Relaxed structures: Fm-3m Ca(111) on Pnma LaYO3(100)

11 cells of Ca(111) on 3 of LaYO3(100), with [2-31] along [01-1]; the film is strained by +3.0% and −1.3% in the plane and −0.2% along its normal. The learned potential PET-MAD placed the film on the substrate, for up to three pairs of terminations. DFT then relaxed up to 6 Å on each side of the interface, with the rest of the substrate held and the rest of the film rigid, and the same atoms of each slab alone.

The interface (Ca44La36O108Y36), relaxed in r2SCAN+rVV10:
224
Lattice="5.8676 8.4871 0 -11.7352 8.4871 0 0 0 43.2" pbc="T T F"
O -0.749 4.106 7.358
O -6.617 8.622 7.356
O -0.75 8.622 7.356
O 5.118 8.622 7.356
O -6.616 12.593 7.358
O -0.749 12.593 7.358
O -9.453 10.607 7.823
O -3.586 10.607 7.823
O 2.282 10.607 7.823
La -5.918 6.365 8.007
La -0.051 6.365 8.007
La -5.918 14.852 8.007
Y -2.766 4.144 8.219
Y -8.633 8.585 8.217
Y -2.766 8.585 8.217
Y 3.102 8.585 8.217
Y -8.634 12.631 8.219
Y -2.766 12.631 8.219
La 0.062 2.122 8.31
La -5.805 10.609 8.31
La 0.062 10.609 8.31
O -8.161 6.364 8.428
O -2.293 6.364 8.428
O 3.574 6.364 8.428
O -4.601 4.877 9.38
O 1.266 4.876 9.38
O -10.47 7.856 9.377
O -4.602 7.856 9.377
O 1.265 7.856 9.377
O -4.601 13.364 9.38
O -1.858 3.692 10.089
O -7.727 9.032 10.089
O -1.86 9.032 10.089
O 4.008 9.032 10.089
O -7.726 12.179 10.089
O -1.858 12.179 10.089
O 0.772 2.121 10.768
O -5.095 10.608 10.768
O 0.772 10.608 10.768
La -3.069 6.365 10.853
La 2.799 6.365 10.853
La -3.069 14.852 10.853
Y -5.836 4.232 11.172
Y 0.031 4.232 11.172
Y -11.706 8.497 11.171
Y -5.838 8.497 11.171
Y 0.029 8.497 11.171
Y -5.836 12.719 11.172
La -2.847 2.121 11.532
O -6.588 6.366 11.472
O -0.72 6.366 11.472
La -8.714 10.608 11.532
La -2.847 10.608 11.532
O -6.588 14.853 11.472
O -4.06 4.83 12.375
O 1.808 4.83 12.375
O -9.928 7.901 12.375
O -4.06 7.901 12.375
O 1.808 7.901 12.375
O -4.06 13.317 12.375
O -1.126 3.657 13.056
O -6.994 9.074 13.056
O -1.126 9.074 13.056
O 4.741 9.074 13.056
O -6.994 12.144 13.056
O -1.126 12.144 13.056
La -5.774 6.365 13.932
La 0.093 6.365 13.932
O -9.565 10.609 13.871
O -3.697 10.609 13.871
O 2.17 10.609 13.871
La -5.774 14.852 13.932
Y -2.934 4.244 14.235
Y 2.934 4.244 14.235
Y -8.801 8.487 14.235
Y -2.934 8.487 14.235
Y 2.934 8.487 14.235
Y -2.934 12.731 14.235
La -0.093 2.122 14.537
La -5.961 10.609 14.537
La -0.093 10.609 14.537
O -8.038 6.365 14.598
O -2.17 6.365 14.598
O 3.697 6.365 14.598
O -4.741 4.83 15.413
O 1.126 4.83 15.413
O -10.609 7.901 15.413
O -4.741 7.901 15.413
O 1.126 7.901 15.413
O -4.741 13.317 15.413
O -1.808 3.657 16.094
O -7.675 9.074 16.094
O -1.808 9.074 16.094
O 4.06 9.074 16.094
O -7.675 12.144 16.094
O -1.808 12.144 16.094
O 0.764 2.122 16.908
O -5.104 10.609 16.908
O 0.764 10.609 16.908
La -3.027 6.365 16.97
La 2.841 6.365 16.97
La -3.027 14.852 16.97
Y 0 0 17.272
Y -5.868 4.244 17.272
Y 0 4.244 17.272
Y -5.868 8.487 17.272
Y 0 8.487 17.272
Y -5.868 12.731 17.272
La -2.841 2.122 17.574
O -6.631 6.365 17.636
O -0.764 6.365 17.636
La -8.708 10.609 17.574
La -2.841 10.609 17.574
O -6.631 14.852 17.636
O -4.06 4.83 18.45
O 1.808 4.83 18.45
O -9.928 7.901 18.45
O -4.06 7.901 18.45
O 1.808 7.901 18.45
O -4.06 13.317 18.45
O -1.126 3.657 19.131
O -6.994 9.074 19.131
O -1.126 9.074 19.131
O 4.741 9.074 19.131
O -6.994 12.144 19.131
O -1.126 12.144 19.131
La -5.782 6.364 19.991
La 0.096 6.368 20.013
O -9.512 10.622 20
O -3.671 10.596 20.001
O 2.208 10.615 20.005
La -5.751 14.871 20.013
Y -2.933 4.256 20.309
Y -8.787 8.495 20.295
Y -2.937 8.456 20.313
Y 2.953 8.49 20.309
Y -2.905 12.716 20.33
Y -8.776 12.763 20.29
La -0.097 2.154 20.616
La -5.955 10.572 20.641
La -0.099 10.586 20.623
O -8.044 6.364 20.682
O -2.186 6.356 20.684
O 3.739 6.384 20.674
O -4.791 4.812 21.48
O 1.137 4.834 21.485
O -10.58 7.932 21.538
O 1.13 7.9 21.49
O -4.834 7.967 21.458
O -4.673 13.368 21.572
O 4.19 9.128 22.096
O -7.519 12.2 22.093
O -1.692 3.757 22.159
O -1.735 8.901 22.188
O -7.664 9.021 22.18
O -1.798 12.034 22.162
O 0.772 2.17 22.918
O 0.67 10.582 22.905
O -5.185 10.593 22.996
La -3.148 14.934 23.003
La -2.905 6.29 23.098
La 3.012 6.412 23.069
Y 0.06 0.111 23.4
La -2.951 2.185 23.439
Y 0.145 4.295 23.404
Y -5.904 8.338 23.393
Y 0.135 8.438 23.415
La -8.739 10.737 23.414
Y -0.008 12.73 23.354
Y -5.775 12.769 23.38
La -2.937 10.374 23.487
O -6.437 14.926 23.706
O -6.856 6.259 23.851
O -0.656 6.345 23.938
O -3.862 4.47 24.256
O 2.202 4.552 24.252
O -3.931 8.039 24.276
O 2.157 8.236 24.254
O -9.808 8.056 24.593
O -4.076 13.324 24.782
Ca -5.441 15.077 25.928
Ca -1.977 13.793 26.062
Ca -0.624 6.308 26.297
Ca -3.767 4.11 26.44
Ca 2.891 4.386 26.379
Ca 2.607 8.451 26.405
Ca -8.62 8.901 26.422
Ca -4.154 7.985 26.473
Ca -4.906 11.701 26.532
Ca -0.332 2.254 26.759
Ca -0.96 10.261 26.845
Ca -5.484 5.515 29.528
Ca 1.536 6.295 29.595
Ca -9.19 6.954 29.57
Ca 4.815 8.524 29.648
Ca -5.987 9.375 29.593
Ca -6.497 13.259 29.6
Ca -1.659 4.06 29.701
Ca -2.166 7.843 29.674
Ca 1.193 10.165 29.727
Ca -9.66 10.894 29.693
Ca -2.796 11.688 29.704
Ca 0.586 4.146 32.803
Ca -3.148 5.689 32.803
Ca 3.786 6.461 32.803
Ca -6.882 7.232 32.803
Ca 0.052 8.004 32.803
Ca -10.616 8.775 32.803
Ca -3.682 9.547 32.803
Ca 3.253 10.318 32.803
Ca -7.416 11.09 32.803
Ca -0.481 11.862 32.803
Ca -4.215 13.405 32.803
Ca -0.397 1.975 35.904
Ca -4.13 3.518 35.904
Ca 2.804 4.289 35.904
Ca -0.93 5.832 35.904
Ca -4.664 7.375 35.904
Ca 2.27 8.147 35.904
Ca -8.398 8.919 35.904
Ca -1.463 9.69 35.904
Ca -5.197 11.233 35.904
Ca -1.997 13.548 35.904
Ca -5.731 15.091 35.904

The strained slab of Fm-3m Ca(111) alone (Ca44), relaxed in r2SCAN+rVV10:
44
Lattice="5.8676 8.4871 0 -11.7352 8.4871 0 0 0 22.4" pbc="T T F"
Ca -0.126 2.27 6.505
Ca -3.86 3.814 6.504
Ca 3.075 4.587 6.505
Ca -0.66 6.127 6.504
Ca -4.392 7.671 6.506
Ca 2.541 8.443 6.506
Ca -8.127 9.216 6.503
Ca -1.192 9.985 6.507
Ca -4.926 11.529 6.504
Ca -1.727 13.844 6.504
Ca -5.46 15.387 6.503
Ca -1.645 3.951 9.615
Ca -5.377 5.49 9.614
Ca 1.556 6.262 9.614
Ca -9.111 7.034 9.614
Ca -2.177 7.81 9.615
Ca 4.758 8.577 9.615
Ca -5.911 9.348 9.614
Ca 1.025 10.121 9.616
Ca -9.642 10.893 9.614
Ca -2.711 11.665 9.615
Ca -6.444 13.205 9.612
Ca 0.598 4.108 12.795
Ca -3.136 5.651 12.795
Ca 3.799 6.423 12.795
Ca -6.87 7.194 12.795
Ca 0.065 7.966 12.795
Ca -10.604 8.737 12.795
Ca -3.669 9.509 12.795
Ca 3.265 10.28 12.795
Ca -7.403 11.052 12.795
Ca -0.469 11.824 12.795
Ca -4.203 13.367 12.795
Ca -0.384 1.937 15.897
Ca -4.118 3.48 15.897
Ca 2.817 4.251 15.897
Ca -0.917 5.794 15.897
Ca -4.651 7.337 15.897
Ca 2.283 8.109 15.897
Ca -8.385 8.881 15.897
Ca -1.451 9.652 15.897
Ca -5.185 11.195 15.897
Ca -1.984 13.51 15.897
Ca -5.718 15.053 15.897
